Relaxed structures: P-3m1 CaMg2As2(0001) on Fd-3m Si(110)

5 cells of CaMg2As2(0001) on 4 of Si(110), with [1-100] along [1-10]; the film is strained by +2.3% and +0.2% in the plane and −0.6% along its normal. The learned potential PET-MAD placed the film on the substrate, for up to three pairs of terminations. DFT then relaxed up to 6 Å on each side of the interface, with the rest of the substrate held and the rest of the film rigid, and the same atoms of each slab alone.

The interface (30 As, 15 Ca, 8 H, 30 Mg and 96 Si atoms), relaxed in r2SCAN+rVV10:
179
Lattice="-7.6806 0 0 -3.8403 -10.862 0 0 0 57.6" pbc="T T F"
H -7.673 -8.639 7.054
H -3.832 -8.639 7.054
H -9.589 -6.282 7.054
H -5.749 -6.282 7.054
H -7.673 -3.208 7.054
H -3.832 -3.208 7.054
H -5.749 -0.851 7.054
H -1.909 -0.851 7.054
Si -9.593 -10.842 8.27
Si -5.753 -10.842 8.27
Si -7.672 -9.507 8.271
Si -3.832 -9.507 8.271
Si -5.753 -5.411 8.27
Si -1.913 -5.411 8.27
Si -7.672 -4.076 8.271
Si -3.832 -4.076 8.271
Si -7.675 -8.139 10.17
Si -3.834 -8.139 10.17
Si -9.594 -6.785 10.169
Si -5.754 -6.785 10.169
Si -7.675 -2.708 10.17
Si -3.835 -2.708 10.17
Si -5.754 -1.354 10.169
Si -1.913 -1.354 10.169
Si -9.598 -10.858 12.084
Si -5.758 -10.858 12.084
Si -7.677 -9.503 12.083
Si -3.836 -9.503 12.083
Si -9.598 -5.427 12.084
Si -5.758 -5.427 12.084
Si -7.677 -4.072 12.083
Si -3.836 -4.072 12.083
Si -7.681 -8.146 13.997
Si -3.84 -8.146 13.997
Si -9.601 -6.789 13.997
Si -5.76 -6.789 13.997
Si -7.681 -2.716 13.997
Si -3.84 -2.716 13.997
Si -5.76 -1.358 13.997
Si -1.92 -1.358 13.997
Si -7.681 -9.504 15.918
Si -3.84 -9.504 15.918
Si -5.76 -5.431 15.918
Si -1.92 -5.431 15.918
Si -7.681 -4.073 15.918
Si -3.84 -4.073 15.918
Si -5.76 0 15.918
Si -1.92 0 15.918
Si -7.681 -8.146 17.838
Si -3.84 -8.146 17.838
Si -9.601 -6.789 17.838
Si -5.76 -6.789 17.838
Si -7.681 -2.716 17.838
Si -3.84 -2.716 17.838
Si -5.76 -1.358 17.838
Si -1.92 -1.358 17.838
Si -7.681 -9.504 19.758
Si -3.84 -9.504 19.758
Si -5.76 -5.431 19.758
Si -1.92 -5.431 19.758
Si -7.681 -4.073 19.758
Si -3.84 -4.073 19.758
Si -5.76 0 19.758
Si -1.92 0 19.758
Si -7.681 -8.146 21.678
Si -3.84 -8.146 21.678
Si -9.601 -6.789 21.678
Si -5.76 -6.789 21.678
Si -7.681 -2.716 21.678
Si -3.84 -2.716 21.678
Si -5.76 -1.358 21.678
Si -1.92 -1.358 21.678
Si -7.681 -9.504 23.598
Si -3.84 -9.504 23.598
Si -5.76 -5.431 23.598
Si -1.92 -5.431 23.598
Si -7.681 -4.073 23.598
Si -3.84 -4.073 23.598
Si -5.76 0 23.598
Si -1.92 0 23.598
Si -7.686 -8.126 25.485
Si -9.614 -6.788 25.496
Si -5.76 -6.783 25.505
Si -3.84 -2.708 25.547
Si -5.779 -1.381 25.492
Si -1.905 -1.363 25.499
Si -3.847 -8.169 25.593
Si -7.688 -2.745 25.589
Si -9.582 -10.859 27.383
Si -7.688 -9.499 27.355
Si -9.599 -5.447 27.417
Si -5.776 -5.417 27.423
Si -1.953 -0.007 27.398
Si -3.841 -4.102 27.458
Si -3.844 -9.52 27.583
Si -7.7 -4.064 27.597
Si -5.826 -6.932 29.146
Si -5.702 -1.406 29.209
Si -7.716 -8.25 29.298
Si -9.514 -6.711 29.339
Si -2.034 -1.27 29.344
Si -3.783 -8.026 29.502
Si -3.808 -2.832 29.463
Si -7.738 -2.49 29.515
Mg -8.949 -4.821 31.215
Mg -5.443 -10.798 31.501
Mg -8.739 -8.774 31.604
Mg -5.341 -6.312 31.58
As -3.833 -4.061 31.684
Mg -5.249 -1.817 31.746
As -3.83 -8.662 31.937
As -7.808 -2.391 32.102
As -7.695 -6.525 32.742
As -7.725 -10.817 32.85
Ca -2.596 -2.218 34.024
Ca -2.534 -6.546 34.119
Ca -6.569 -4.288 34.123
Ca -10.295 -10.774 34.166
Ca -6.43 -8.64 34.199
As -5.137 -6.47 35.847
As -5.148 -10.839 35.859
As -9.041 -8.651 35.914
As -9.047 -4.303 35.872
As -5.198 -2.165 35.855
Mg -7.727 -10.829 36.678
Mg -3.886 -8.657 36.678
Mg -7.727 -6.485 36.678
Mg -3.886 -4.312 36.678
Mg -7.727 -2.14 36.678
Mg -5.18 -10.831 38.577
Mg -9.02 -8.659 38.577
Mg -5.18 -6.486 38.577
Mg -9.02 -4.314 38.577
Mg -5.18 -2.142 38.577
As -7.727 -10.831 39.389
As -3.886 -8.658 39.389
As -7.727 -6.486 39.389
As -3.886 -4.313 39.389
As -7.727 -2.141 39.389
Ca -10.293 -10.831 41.156
Ca -6.453 -8.659 41.156
Ca -2.613 -6.486 41.156
Ca -6.453 -4.314 41.156
Ca -2.613 -2.141 41.156
As -5.18 -10.829 42.923
As -9.02 -8.657 42.923
As -5.18 -6.485 42.923
As -9.02 -4.312 42.923
As -5.18 -2.14 42.923
Mg -7.727 -10.829 43.733
Mg -3.886 -8.657 43.733
Mg -7.727 -6.485 43.733
Mg -3.886 -4.312 43.733
Mg -7.727 -2.14 43.733
Mg -5.18 -10.831 45.633
Mg -9.02 -8.659 45.633
Mg -5.18 -6.486 45.633
Mg -9.02 -4.314 45.633
Mg -5.18 -2.142 45.633
As -7.727 -10.832 46.443
As -3.887 -8.659 46.443
As -7.727 -6.487 46.443
As -3.887 -4.314 46.443
As -7.727 -2.142 46.443
Ca -10.29 -10.83 48.17
Ca -6.45 -8.657 48.17
Ca -2.609 -6.485 48.17
Ca -6.45 -4.312 48.17
Ca -2.609 -2.14 48.17
As -5.192 -10.831 49.994
As -9.032 -8.659 49.994
As -5.192 -6.487 49.994
As -9.032 -4.314 49.994
As -5.192 -2.142 49.994
Mg -7.739 -10.829 50.58
Mg -3.899 -8.657 50.58
Mg -7.739 -6.484 50.58
Mg -3.899 -4.312 50.58
Mg -7.739 -2.139 50.58

The strained slab of P-3m1 CaMg2As2(0001) alone (30 As, 15 Ca and 30 Mg atoms), relaxed in r2SCAN+rVV10:
75
Lattice="-7.6806 0 0 -3.8403 -10.862 0 0 0 32" pbc="T T F"
Mg -5.18 -10.778 6.575
Mg -9.02 -8.604 6.576
Mg -5.179 -6.433 6.575
Mg -9.021 -4.26 6.573
Mg -5.181 -2.087 6.574
As -7.726 -10.778 7.171
As -3.886 -8.605 7.172
As -7.725 -6.432 7.172
As -3.887 -4.26 7.17
As -7.727 -2.09 7.17
Ca -10.303 -10.78 8.987
Ca -6.461 -8.607 8.988
Ca -2.623 -6.434 8.988
Ca -6.465 -4.263 8.986
Ca -2.626 -2.09 8.988
As -5.186 -10.78 10.717
As -9.026 -8.609 10.716
As -5.186 -6.435 10.716
As -9.027 -4.263 10.716
As -5.187 -2.09 10.716
Mg -7.734 -10.78 11.525
Mg -3.893 -8.607 11.525
Mg -7.734 -6.435 11.525
Mg -3.893 -4.263 11.525
Mg -7.734 -2.09 11.525
Mg -5.187 -10.781 13.425
Mg -9.027 -8.609 13.425
Mg -5.187 -6.437 13.425
Mg -9.027 -4.264 13.425
Mg -5.187 -2.092 13.425
As -7.734 -10.781 14.236
As -3.893 -8.608 14.236
As -7.734 -6.436 14.236
As -3.893 -4.264 14.236
As -7.734 -2.091 14.236
Ca -10.3 -10.781 16.003
Ca -6.46 -8.609 16.003
Ca -2.62 -6.436 16.003
Ca -6.46 -4.264 16.003
Ca -2.62 -2.092 16.003
As -5.187 -10.78 17.77
As -9.027 -8.607 17.77
As -5.187 -6.435 17.77
As -9.027 -4.263 17.77
As -5.187 -2.09 17.77
Mg -7.734 -10.78 18.581
Mg -3.893 -8.607 18.581
Mg -7.734 -6.435 18.581
Mg -3.893 -4.263 18.581
Mg -7.734 -2.09 18.581
Mg -5.187 -10.781 20.48
Mg -9.027 -8.609 20.48
Mg -5.187 -6.437 20.48
Mg -9.027 -4.264 20.48
Mg -5.187 -2.092 20.48
As -7.734 -10.782 21.29
As -3.894 -8.61 21.29
As -7.734 -6.437 21.29
As -3.894 -4.265 21.29
As -7.734 -2.092 21.29
Ca -10.297 -10.78 23.017
Ca -6.457 -8.608 23.017
Ca -2.616 -6.435 23.017
Ca -6.457 -4.263 23.017
Ca -2.616 -2.09 23.017
As -5.199 -10.782 24.841
As -9.039 -8.609 24.841
As -5.199 -6.437 24.841
As -9.039 -4.264 24.841
As -5.199 -2.092 24.841
Mg -7.746 -10.779 25.427
Mg -3.906 -8.607 25.427
Mg -7.746 -6.434 25.427
Mg -3.906 -4.262 25.427
Mg -7.746 -2.09 25.427
